Relaxed structures: P4/nmm ThOS(001) on P4mm BaTiO3(100)

1 cell of ThOS(001) on 1 of BaTiO3(100), with [010] along [010]; the film is strained by +1.8% and +0.2% in the plane and −0.9% along its normal. The learned potential PET-MAD placed the film on the substrate, for up to three pairs of terminations. DFT then relaxed up to 6 Å on each side of the interface, with the rest of the substrate held and the rest of the film rigid, and the same atoms of each slab alone.

The interface (5 Ba, 23 O, 8 S, 8 Th and 5 Ti atoms), relaxed in r2SCAN+rVV10:
49
Lattice="3.9762 0 0 0 4.0379 0 0 0 60.48" pbc="T T F"
Ba 0.01 0.02 7.729
O 1.981 1.968 7.683
O 3.968 1.98 9.594
Ti 2.004 2.074 9.576
O 1.986 3.969 9.586
Ba 0.004 0.014 11.634
O 1.986 1.972 11.623
O 0 1.974 13.594
Ti 1.988 2.087 13.594
O 1.988 3.953 13.594
Ba 0 0.013 15.582
O 1.988 1.974 15.582
O 0 1.974 17.57
Ti 1.988 2.087 17.57
O 1.988 3.953 17.57
Ba 0 0.013 19.558
O 1.988 1.974 19.558
O 0.043 1.973 21.545
Ti 1.921 2.1 21.534
O 2.002 3.945 21.544
O 2.015 1.966 23.531
Ba 3.949 0.019 23.592
Ti 1.896 2.114 25.441
O 0.074 1.962 25.528
O 2.009 3.915 25.531
S 2.109 1.857 28.003
Th 0.121 3.877 28.987
O 0.117 1.862 30.339
O 2.108 3.883 30.324
Th 2.106 1.863 31.656
S 0.118 3.884 32.73
S 2.106 1.866 34.597
Th 0.118 3.884 35.675
O 0.118 1.865 37.012
O 2.106 3.884 37.009
Th 2.106 1.865 38.346
S 0.118 3.884 39.424
S 2.106 1.866 41.292
Th 0.118 3.884 42.37
O 0.118 1.865 43.707
O 2.106 3.884 43.704
Th 2.106 1.865 45.04
S 0.118 3.884 46.119
S 2.106 1.866 47.987
Th 0.117 3.885 49.062
O 0.12 1.866 50.388
O 2.107 3.884 50.382
Th 2.104 1.863 51.695
S 0.112 3.888 52.812

The strained slab of P4/nmm ThOS(001) alone (8 O, 8 S and 8 Th atoms), relaxed in r2SCAN+rVV10:
24
Lattice="3.9762 0 0 0 4.0379 0 0 0 38.4" pbc="T T F"
S 2.097 1.885 6.705
Th 0.109 3.902 7.842
O 0.11 1.884 9.181
O 2.098 3.903 9.168
Th 2.097 1.884 10.498
S 0.11 3.903 11.571
S 2.098 1.884 13.439
Th 0.11 3.903 14.517
O 0.11 1.884 15.854
O 2.098 3.903 15.851
Th 2.098 1.884 17.187
S 0.11 3.903 18.266
S 2.098 1.884 20.134
Th 0.11 3.903 21.212
O 0.11 1.884 22.549
O 2.098 3.903 22.546
Th 2.098 1.884 23.882
S 0.11 3.903 24.961
S 2.098 1.884 26.828
Th 0.11 3.904 27.903
O 0.112 1.885 29.23
O 2.1 3.903 29.224
Th 2.096 1.882 30.537
S 0.104 3.906 31.654

The interface (5 Ba, 23 O, 8 S, 8 Th and 5 Ti atoms), relaxed in r2SCAN+rVV10:
49
Lattice="3.9762 0 0 0 4.0379 0 0 0 60.48" pbc="T T F"
O 0.096 1.929 7.275
O 2.035 3.887 7.297
Ti 1.912 2.096 7.407
Ba 3.957 0.009 9.207
O 2.011 1.966 9.287
O 0.048 1.962 11.275
Ti 1.919 2.101 11.292
O 2.007 3.935 11.277
Ba 0 0.013 13.26
O 1.988 1.974 13.26
O 0 1.974 15.248
Ti 1.988 2.087 15.248
O 1.988 3.953 15.248
Ba 0 0.013 17.236
O 1.988 1.974 17.236
O 0 1.974 19.224
Ti 1.988 2.087 19.224
O 1.988 3.953 19.224
Ba 3.971 0.01 21.192
O 1.994 1.975 21.188
O 0.015 1.987 23.21
Ti 1.956 2.07 23.249
O 1.991 3.972 23.216
Ba 3.964 0.011 25.087
O 1.994 1.978 25.146
S 3.964 4.005 28.33
Th 1.976 1.986 29.43
O 3.964 1.986 30.744
O 1.976 4.005 30.757
Th 3.964 4.005 32.088
S 1.976 1.986 33.148
S 3.964 4.006 35.015
Th 1.976 1.987 36.093
O 3.964 1.986 37.427
O 1.976 4.005 37.43
Th 3.964 4.005 38.764
S 1.976 1.986 39.843
S 3.964 4.006 41.71
Th 1.976 1.987 42.788
O 3.964 1.986 44.122
O 1.976 4.005 44.125
Th 3.964 4.005 45.458
S 1.976 1.986 46.537
S 3.964 4.006 48.405
Th 1.976 1.988 49.48
O 3.966 1.986 50.8
O 1.978 4.006 50.806
Th 3.962 4.004 52.113
S 1.97 1.99 53.23
